Relaxed structures from a DFT study of the gas-phase protolysis Ru(EtCp)(dmpd) + HCl → Ru(dmpd)Cl + EtCpH; EtCpH: 1-ethylcyclopentadiene, dmpd: 2,4-dimethylpentadienyl

They can include metastable forms and fragments. Learned potentials proposed many of the starting structures.

The reactants' complex (14 C, 1 Cl, 21 H and 1 Ru atoms, singlet), relaxed in ωB97X-D3(BJ):
37
pbc="F F F"
Ru 0.417 -0.227 0.093
C 0.562 -1.975 1.349
H 1.077 -2.862 0.962
H -0.367 -2.219 1.868
C 1.421 -0.941 1.84
C 2.916 -1.152 1.92
H 3.184 -1.598 2.892
H 3.473 -0.21 1.806
H 3.244 -1.85 1.134
C 0.909 0.367 2.117
H 1.652 1.126 2.382
C -0.386 0.858 1.754
C -1.395 -0.017 1.236
H -2.251 0.493 0.779
H -1.68 -0.927 1.766
C -0.599 2.356 1.761
H -1.084 2.663 2.703
H -1.265 2.651 0.937
H 0.347 2.909 1.662
C -2.731 0.275 -2.293
H -2.562 -0.396 -3.149
H -3.676 0.81 -2.473
H -2.856 -0.354 -1.4
C -1.578 1.261 -2.125
H -1.807 1.98 -1.322
H -1.47 1.861 -3.046
C -0.244 0.621 -1.833
C 0.931 1.319 -1.416
H 0.987 2.387 -1.2
C 2.007 0.386 -1.321
H 3.029 0.614 -1.02
C 1.501 -0.901 -1.669
H 2.071 -1.829 -1.7
C 0.108 -0.762 -1.994
H -0.545 -1.552 -2.359
Cl -2.109 -3.06 -0.436
H -1.235 -2.106 -0.206
